Relaxed structures from a DFT study of the reaction B2H6(g) → BH3* + BH3(g) (dissociative adsorption) at the two atoms of one dimer (bare Si and bare Si) on otherwise H-covered Si(001)-2×1, with one C atom in the nearest like top site that isn't bonded to the site

They can include metastable forms and reference structures, such as a clean host or a free molecule. Learned potentials proposed many of the starting structures, and made any amorphous part.

A slab (BCH49Si111), relaxed in r2SCAN+rVV10 with the first 64 atoms held:
162
Lattice="15.3748 0 0 0 15.3748 0 0 0 25" pbc="T T F"
H 1.922 0.789 6
H 5.766 0.789 6
H 9.609 0.789 6
H 13.453 0.789 6
H 1.922 3.055 6
H 5.766 3.055 6
H 9.609 3.055 6
H 13.453 3.055 6
H 1.922 4.633 6
H 5.766 4.633 6
H 9.609 4.633 6
H 13.453 4.633 6
H 1.922 6.899 6
H 5.766 6.899 6
H 9.609 6.899 6
H 13.453 6.899 6
H 1.922 8.476 6
H 5.766 8.476 6
H 9.609 8.476 6
H 13.453 8.476 6
H 1.922 10.742 6
H 5.766 10.742 6
H 9.609 10.742 6
H 13.453 10.742 6
H 1.922 12.32 6
H 5.766 12.32 6
H 9.609 12.32 6
H 13.453 12.32 6
H 1.922 14.586 6
H 5.766 14.586 6
H 9.609 14.586 6
H 13.453 14.586 6
Si 1.922 1.922 6.968
Si 5.766 1.922 6.968
Si 9.609 1.922 6.968
Si 13.453 1.922 6.968
Si 1.922 5.766 6.968
Si 5.766 5.766 6.968
Si 9.609 5.766 6.968
Si 13.453 5.766 6.968
Si 1.922 9.609 6.968
Si 5.766 9.609 6.968
Si 9.609 9.609 6.968
Si 13.453 9.609 6.968
Si 1.922 13.453 6.968
Si 5.766 13.453 6.968
Si 9.609 13.453 6.968
Si 13.453 13.453 6.968
Si 0 1.922 8.327
Si 3.844 1.922 8.327
Si 7.687 1.922 8.327
Si 11.531 1.922 8.327
Si 0 5.766 8.327
Si 3.844 5.766 8.327
Si 7.687 5.766 8.327
Si 11.531 5.766 8.327
Si 0 9.609 8.327
Si 3.844 9.609 8.327
Si 7.687 9.609 8.327
Si 11.531 9.609 8.327
Si 0 13.453 8.327
Si 3.844 13.453 8.327
Si 7.687 13.453 8.327
Si 11.531 13.453 8.327
Si 3.885 0.007 9.695
Si 11.565 -0.001 9.684
Si 15.337 0.003 9.692
Si 3.871 3.844 9.675
Si 7.649 3.842 9.669
Si 11.59 3.841 9.657
Si 15.35 3.843 9.682
Si 3.889 7.681 9.698
Si 7.648 7.689 9.685
Si 11.559 7.689 9.689
Si 15.337 7.684 9.694
Si 3.879 11.531 9.689
Si 7.649 11.533 9.682
Si 11.559 11.533 9.688
Si 15.339 11.531 9.686
Si 7.644 15.373 9.679
Si 9.632 3.832 10.886
Si 9.599 15.35 10.936
Si 1.923 0.003 10.961
Si 1.925 3.844 10.96
Si 1.924 7.684 10.962
Si 9.599 7.71 10.957
Si 1.921 11.531 10.96
Si 9.598 11.542 10.957
Si 13.443 0.01 11.144
Si 5.755 3.845 11.105
Si 13.46 3.841 11.118
Si 13.439 7.677 11.146
Si 5.77 11.53 11.136
Si 13.448 11.534 11.131
Si 5.78 0.024 11.152
Si 5.784 7.666 11.159
Si 9.616 1.914 12.195
Si 9.616 5.746 12.192
Si 1.926 1.925 12.279
Si 1.93 5.763 12.28
Si 1.92 9.608 12.276
Si 9.581 9.631 12.283
Si 1.919 13.454 12.275
Si 9.595 13.457 12.286
Si 13.435 1.946 12.545
Si 13.444 5.737 12.544
Si 5.774 9.602 12.542
Si 13.449 9.61 12.538
Si 5.767 13.463 12.533
Si 13.443 13.456 12.54
Si 5.804 1.972 12.553
Si 5.811 5.715 12.558
Si 11.365 1.943 13.747
Si 7.889 2.157 13.743
Si 7.902 5.516 13.748
Si 11.372 5.682 13.745
Si 0.107 1.928 13.772
Si 3.747 1.932 13.77
Si 0.112 5.759 13.774
Si 3.751 5.756 13.772
Si 0.11 9.608 13.774
Si 3.735 9.607 13.769
Si 7.793 9.563 13.808
Si 11.406 9.66 13.77
Si 0.107 13.455 13.771
Si 3.733 13.455 13.767
Si 7.787 13.515 13.788
Si 11.406 13.463 13.782
C 8.43 3.834 14.6
Si 10.666 7.662 14.739
Si 10.389 3.819 14.838
Si 0.721 0.004 14.987
Si 3.131 0.006 14.983
Si 10.793 0.029 14.977
Si 8.391 0.144 14.965
Si 0.72 3.842 14.999
Si 3.124 3.844 14.997
Si 8.329 7.54 14.967
Si 0.723 7.683 14.989
Si 3.133 7.682 14.986
Si 0.719 11.533 14.991
Si 3.128 11.531 14.987
Si 8.373 11.546 15.012
Si 10.78 11.555 15.02
H 8.032 3.836 15.625
H 10.645 3.819 16.306
H 10.864 7.644 16.333
H 0.191 0.004 16.383
H 3.662 0.002 16.379
H 7.863 0.123 16.363
H 11.335 0.057 16.368
H 0.179 3.843 16.391
H 3.662 3.842 16.391
H 0.191 7.683 16.384
H 3.662 7.687 16.382
H 0.185 11.532 16.385
H 3.663 11.533 16.381
H 11.328 11.546 16.407
H 7.853 11.56 16.411
B 9.474 7.629 16.655
H 9.446 8.688 17.216
H 9.519 6.614 17.289

A slab (BCH49Si111), relaxed in r2SCAN+rVV10 with the first 64 atoms held:
162
Lattice="15.3748 0 0 0 15.3748 0 0 0 25" pbc="T T F"
H 1.922 0.789 6
H 5.766 0.789 6
H 9.609 0.789 6
H 13.453 0.789 6
H 1.922 3.055 6
H 5.766 3.055 6
H 9.609 3.055 6
H 13.453 3.055 6
H 1.922 4.633 6
H 5.766 4.633 6
H 9.609 4.633 6
H 13.453 4.633 6
H 1.922 6.899 6
H 5.766 6.899 6
H 9.609 6.899 6
H 13.453 6.899 6
H 1.922 8.476 6
H 5.766 8.476 6
H 9.609 8.476 6
H 13.453 8.476 6
H 1.922 10.742 6
H 5.766 10.742 6
H 9.609 10.742 6
H 13.453 10.742 6
H 1.922 12.32 6
H 5.766 12.32 6
H 9.609 12.32 6
H 13.453 12.32 6
H 1.922 14.586 6
H 5.766 14.586 6
H 9.609 14.586 6
H 13.453 14.586 6
Si 1.922 1.922 6.968
Si 5.766 1.922 6.968
Si 9.609 1.922 6.968
Si 13.453 1.922 6.968
Si 1.922 5.766 6.968
Si 5.766 5.766 6.968
Si 9.609 5.766 6.968
Si 13.453 5.766 6.968
Si 1.922 9.609 6.968
Si 5.766 9.609 6.968
Si 9.609 9.609 6.968
Si 13.453 9.609 6.968
Si 1.922 13.453 6.968
Si 5.766 13.453 6.968
Si 9.609 13.453 6.968
Si 13.453 13.453 6.968
Si 0 1.922 8.327
Si 3.844 1.922 8.327
Si 7.687 1.922 8.327
Si 11.531 1.922 8.327
Si 0 5.766 8.327
Si 3.844 5.766 8.327
Si 7.687 5.766 8.327
Si 11.531 5.766 8.327
Si 0 9.609 8.327
Si 3.844 9.609 8.327
Si 7.687 9.609 8.327
Si 11.531 9.609 8.327
Si 0 13.453 8.327
Si 3.844 13.453 8.327
Si 7.687 13.453 8.327
Si 11.531 13.453 8.327
Si 3.886 0.007 9.696
Si 11.568 -0.002 9.683
Si 15.339 0.003 9.691
Si 3.868 3.843 9.674
Si 7.647 3.841 9.668
Si 11.589 3.842 9.658
Si 15.346 3.844 9.684
Si 3.888 7.681 9.699
Si 7.652 7.689 9.684
Si 11.565 7.689 9.688
Si 15.335 7.684 9.695
Si 3.877 11.531 9.687
Si 7.649 11.534 9.682
Si 11.559 11.533 9.688
Si 15.337 11.531 9.687
Si 7.645 15.372 9.679
Si 9.628 3.832 10.886
Si 9.602 15.349 10.934
Si 1.924 0.003 10.961
Si 1.923 3.844 10.961
Si 1.923 7.684 10.962
Si 9.604 7.713 10.954
Si 1.919 11.531 10.96
Si 9.598 11.543 10.957
Si 13.446 0.01 11.141
Si 5.753 3.841 11.103
Si 13.457 3.846 11.123
Si 5.769 11.534 11.132
Si 13.446 11.53 11.134
Si 5.782 0.023 11.153
Si 5.787 7.665 11.157
Si 13.441 7.676 11.151
Si 9.622 1.913 12.192
Si 9.637 5.749 12.19
Si 1.927 1.925 12.279
Si 1.926 5.763 12.281
Si 1.918 9.608 12.276
Si 9.608 9.631 12.282
Si 1.92 13.454 12.275
Si 9.601 13.458 12.285
Si 13.438 1.945 12.542
Si 5.766 9.605 12.535
Si 13.439 9.608 12.545
Si 5.77 13.462 12.535
Si 13.446 13.456 12.536
Si 5.806 1.97 12.555
Si 5.803 5.712 12.556
Si 13.429 5.739 12.556
Si 11.371 1.944 13.745
Si 7.896 2.15 13.742
Si 7.9 5.478 13.727
Si 0.108 1.928 13.771
Si 3.749 1.932 13.77
Si 11.361 5.726 13.771
Si 0.106 5.76 13.774
Si 3.747 5.754 13.774
Si 0.107 9.607 13.773
Si 3.732 9.608 13.77
Si 7.795 9.609 13.783
Si 11.403 9.617 13.791
Si 0.108 13.454 13.77
Si 3.734 13.455 13.767
Si 7.793 13.517 13.787
Si 11.413 13.463 13.779
C 8.444 3.825 14.599
Si 8.52 7.553 14.749
Si 10.41 3.826 14.834
Si 0.721 0.004 14.986
Si 3.131 0.006 14.984
Si 10.802 0.029 14.975
Si 8.4 0.142 14.967
Si 0.717 3.843 14.998
Si 3.122 3.842 14.998
Si 0.721 7.683 14.989
Si 3.132 7.682 14.986
Si 10.865 7.663 14.983
Si 0.718 11.531 14.99
Si 3.126 11.533 14.988
Si 10.811 11.545 15.011
Si 8.404 11.559 15.016
H 8.044 3.828 15.622
H 10.649 3.803 16.305
H 8.336 7.6 16.342
H 0.192 0.003 16.382
H 3.663 0.001 16.379
H 7.87 0.123 16.364
H 11.344 0.057 16.365
H 0.179 3.841 16.391
H 3.661 3.841 16.391
H 0.194 7.683 16.386
H 3.665 7.687 16.381
H 0.185 11.533 16.384
H 3.663 11.533 16.381
H 7.867 11.552 16.409
H 11.344 11.555 16.404
B 9.733 7.647 16.67
H 9.687 8.698 17.244
H 9.752 6.623 17.29

A slab (B2CH52Si111), relaxed in r2SCAN+rVV10 with the first 64 atoms held:
166
Lattice="15.3748 0 0 0 15.3748 0 0 0 25" pbc="T T F"
H 1.922 0.789 6
H 5.766 0.789 6
H 9.609 0.789 6
H 13.453 0.789 6
H 1.922 3.055 6
H 5.766 3.055 6
H 9.609 3.055 6
H 13.453 3.055 6
H 1.922 4.633 6
H 5.766 4.633 6
H 9.609 4.633 6
H 13.453 4.633 6
H 1.922 6.899 6
H 5.766 6.899 6
H 9.609 6.899 6
H 13.453 6.899 6
H 1.922 8.476 6
H 5.766 8.476 6
H 9.609 8.476 6
H 13.453 8.476 6
H 1.922 10.742 6
H 5.766 10.742 6
H 9.609 10.742 6
H 13.453 10.742 6
H 1.922 12.32 6
H 5.766 12.32 6
H 9.609 12.32 6
H 13.453 12.32 6
H 1.922 14.586 6
H 5.766 14.586 6
H 9.609 14.586 6
H 13.453 14.586 6
Si 1.922 1.922 6.968
Si 5.766 1.922 6.968
Si 9.609 1.922 6.968
Si 13.453 1.922 6.968
Si 1.922 5.766 6.968
Si 5.766 5.766 6.968
Si 9.609 5.766 6.968
Si 13.453 5.766 6.968
Si 1.922 9.609 6.968
Si 5.766 9.609 6.968
Si 9.609 9.609 6.968
Si 13.453 9.609 6.968
Si 1.922 13.453 6.968
Si 5.766 13.453 6.968
Si 9.609 13.453 6.968
Si 13.453 13.453 6.968
Si 0 1.922 8.327
Si 3.844 1.922 8.327
Si 7.687 1.922 8.327
Si 11.531 1.922 8.327
Si 0 5.766 8.327
Si 3.844 5.766 8.327
Si 7.687 5.766 8.327
Si 11.531 5.766 8.327
Si 0 9.609 8.327
Si 3.844 9.609 8.327
Si 7.687 9.609 8.327
Si 11.531 9.609 8.327
Si 0 13.453 8.327
Si 3.844 13.453 8.327
Si 7.687 13.453 8.327
Si 11.531 13.453 8.327
Si 3.884 0.007 9.695
Si 11.564 -0.001 9.685
Si 15.335 0.003 9.694
Si 3.873 3.845 9.675
Si 7.652 3.843 9.671
Si 11.593 3.841 9.656
Si 15.35 3.844 9.683
Si 3.887 7.681 9.696
Si 7.64 7.689 9.68
Si 11.558 7.689 9.686
Si 15.338 7.684 9.692
Si 3.883 11.53 9.69
Si 7.653 11.532 9.685
Si 11.56 11.533 9.689
Si 15.34 11.531 9.687
Si 7.643 15.373 9.679
Si 9.638 3.83 10.888
Si 9.593 7.708 10.944
Si 9.598 15.349 10.938
Si 1.922 0.004 10.962
Si 1.926 3.845 10.961
Si 1.923 7.686 10.962
Si 1.922 11.532 10.958
Si 9.604 11.539 10.964
Si 13.44 0.01 11.146
Si 5.757 3.849 11.108
Si 13.461 3.841 11.12
Si 13.44 7.679 11.139
Si 5.775 11.527 11.14
Si 13.447 11.534 11.134
Si 5.779 0.024 11.152
Si 5.778 7.666 11.156
Si 9.614 1.914 12.197
Si 9.593 5.753 12.188
Si 1.925 1.926 12.28
Si 1.93 5.764 12.281
Si 1.921 9.61 12.275
Si 9.56 9.615 12.285
Si 1.918 13.455 12.275
Si 9.593 13.456 12.289
Si 13.431 1.947 12.549
Si 13.445 5.745 12.539
Si 5.783 9.597 12.545
Si 13.448 9.604 12.536
Si 5.768 13.463 12.531
Si 13.439 13.455 12.544
Si 5.802 1.974 12.551
Si 5.816 5.721 12.559
Si 7.884 2.17 13.741
Si 11.372 5.698 13.736
Si 0.105 1.929 13.773
Si 3.746 1.934 13.77
Si 11.361 1.947 13.753
Si 7.899 5.567 13.763
Si 0.111 5.763 13.779
Si 3.756 5.756 13.767
Si 7.792 9.494 13.827
Si 0.11 9.61 13.775
Si 3.74 9.61 13.762
Si 11.407 9.642 13.77
Si 0.106 13.456 13.772
Si 3.733 13.456 13.766
Si 7.783 13.509 13.79
Si 11.402 13.461 13.787
C 8.418 3.854 14.587
Si 10.46 7.662 14.58
Si 10.374 3.834 14.822
Si 0.721 0.005 14.987
Si 3.131 0.007 14.983
Si 10.786 0.03 14.981
Si 8.383 0.149 14.962
Si 0.719 3.843 15
Si 3.125 3.847 14.997
Si 0.744 7.689 14.984
Si 3.148 7.683 14.977
Si 0.721 11.534 14.991
Si 3.13 11.531 14.985
Si 8.351 11.517 14.992
Si 10.76 11.541 15.005
Si 8.231 7.525 15.175
H 8.027 3.855 15.615
H 10.632 3.858 16.29
H 0.191 0.005 16.383
H 3.661 0.002 16.379
H 7.858 0.127 16.361
H 11.325 0.057 16.373
H 0.177 3.844 16.392
H 3.66 3.846 16.391
H 0.244 7.695 16.389
H 3.67 7.689 16.376
H 0.186 11.531 16.385
H 3.663 11.532 16.38
H 7.852 11.542 16.4
H 11.309 11.514 16.393
H 13.119 6.634 16.48
H 11.328 7.628 16.636
H 13.128 8.648 16.816
B 12.486 7.662 16.981
B 13.126 6.225 17.74
H 12.408 5.287 17.854
H 14.252 6.221 18.114
H 12.529 7.296 18.236

A slab (B2CH52Si111), relaxed in r2SCAN+rVV10 with the first 64 atoms held:
166
Lattice="15.3748 0 0 0 15.3748 0 0 0 25" pbc="T T F"
H 1.922 0.789 6
H 5.766 0.789 6
H 9.609 0.789 6
H 13.453 0.789 6
H 1.922 3.055 6
H 5.766 3.055 6
H 9.609 3.055 6
H 13.453 3.055 6
H 1.922 4.633 6
H 5.766 4.633 6
H 9.609 4.633 6
H 13.453 4.633 6
H 1.922 6.899 6
H 5.766 6.899 6
H 9.609 6.899 6
H 13.453 6.899 6
H 1.922 8.476 6
H 5.766 8.476 6
H 9.609 8.476 6
H 13.453 8.476 6
H 1.922 10.742 6
H 5.766 10.742 6
H 9.609 10.742 6
H 13.453 10.742 6
H 1.922 12.32 6
H 5.766 12.32 6
H 9.609 12.32 6
H 13.453 12.32 6
H 1.922 14.586 6
H 5.766 14.586 6
H 9.609 14.586 6
H 13.453 14.586 6
Si 1.922 1.922 6.968
Si 5.766 1.922 6.968
Si 9.609 1.922 6.968
Si 13.453 1.922 6.968
Si 1.922 5.766 6.968
Si 5.766 5.766 6.968
Si 9.609 5.766 6.968
Si 13.453 5.766 6.968
Si 1.922 9.609 6.968
Si 5.766 9.609 6.968
Si 9.609 9.609 6.968
Si 13.453 9.609 6.968
Si 1.922 13.453 6.968
Si 5.766 13.453 6.968
Si 9.609 13.453 6.968
Si 13.453 13.453 6.968
Si 0 1.922 8.327
Si 3.844 1.922 8.327
Si 7.687 1.922 8.327
Si 11.531 1.922 8.327
Si 0 5.766 8.327
Si 3.844 5.766 8.327
Si 7.687 5.766 8.327
Si 11.531 5.766 8.327
Si 0 9.609 8.327
Si 3.844 9.609 8.327
Si 7.687 9.609 8.327
Si 11.531 9.609 8.327
Si 0 13.453 8.327
Si 3.844 13.453 8.327
Si 7.687 13.453 8.327
Si 11.531 13.453 8.327
Si 3.884 0.007 9.695
Si 11.564 -0.001 9.684
Si 15.335 0.004 9.693
Si 3.873 3.845 9.675
Si 7.65 3.843 9.671
Si 11.594 3.84 9.653
Si 15.353 3.843 9.682
Si 3.888 7.681 9.698
Si 7.642 7.689 9.684
Si 11.557 7.689 9.688
Si 15.339 7.684 9.693
Si 3.882 11.53 9.69
Si 7.651 11.531 9.685
Si 11.56 11.534 9.686
Si 15.342 11.532 9.686
Si 7.642 15.373 9.679
Si 9.639 3.828 10.884
Si 9.597 15.348 10.937
Si 1.921 0.005 10.961
Si 1.928 3.845 10.961
Si 1.924 7.686 10.964
Si 9.594 7.707 10.954
Si 1.923 11.531 10.96
Si 9.604 11.541 10.96
Si 13.44 0.01 11.144
Si 5.756 3.849 11.11
Si 13.463 3.837 11.114
Si 13.439 7.678 11.14
Si 5.772 11.527 11.143
Si 13.449 11.538 11.128
Si 5.778 0.024 11.152
Si 5.778 7.666 11.162
Si 9.615 1.913 12.194
Si 9.606 5.745 12.193
Si 1.925 1.926 12.279
Si 1.931 5.764 12.281
Si 1.922 9.61 12.279
Si 9.568 9.621 12.289
Si 1.916 13.456 12.274
Si 9.591 13.456 12.287
Si 13.433 1.946 12.547
Si 13.45 5.737 12.533
Si 13.453 9.612 12.528
Si 5.764 13.464 12.532
Si 13.44 13.457 12.541
Si 5.801 1.972 12.553
Si 5.807 5.72 12.567
Si 5.771 9.598 12.553
Si 11.361 1.943 13.749
Si 7.885 2.162 13.74
Si 11.392 5.677 13.745
Si 0.105 1.929 13.772
Si 3.745 1.934 13.771
Si 7.899 5.539 13.756
Si 0.111 5.758 13.771
Si 3.747 5.76 13.779
Si 7.788 9.526 13.823
Si 0.107 9.612 13.771
Si 3.731 9.608 13.781
Si 11.422 9.663 13.774
Si 0.105 13.457 13.77
Si 3.729 13.457 13.766
Si 7.782 13.515 13.788
Si 11.402 13.465 13.783
Si 10.499 7.662 14.521
C 8.422 3.841 14.593
Si 10.378 3.822 14.829
Si 0.719 0.005 14.987
Si 3.129 0.007 14.984
Si 10.787 0.029 14.979
Si 8.385 0.147 14.963
Si 0.717 3.843 14.999
Si 3.122 3.845 15
Si 0.71 7.685 14.984
Si 3.118 7.683 14.993
Si 0.714 11.535 14.989
Si 3.122 11.537 14.991
Si 8.354 11.534 15.003
Si 10.762 11.556 15.013
Si 8.302 7.529 15.07
H 8.027 3.843 15.619
H 10.636 3.845 16.296
H 0.188 0.005 16.382
H 3.66 0.001 16.379
H 7.858 0.127 16.361
H 11.329 0.056 16.37
H 0.174 3.845 16.389
H 3.657 3.842 16.394
H 0.172 7.682 16.377
H 3.622 7.684 16.395
H 0.176 11.533 16.382
H 11.313 11.536 16.399
H 3.648 11.554 16.386
H 7.85 11.555 16.409
H 5.85 6.926 17.358
H 6.804 8.742 17.405
H 5.022 9.695 17.62
B 6.479 7.649 18.062
B 5.966 9.316 18.237
H 7.42 7.262 18.676
H 5.639 8.242 18.904
H 6.579 10.043 18.949
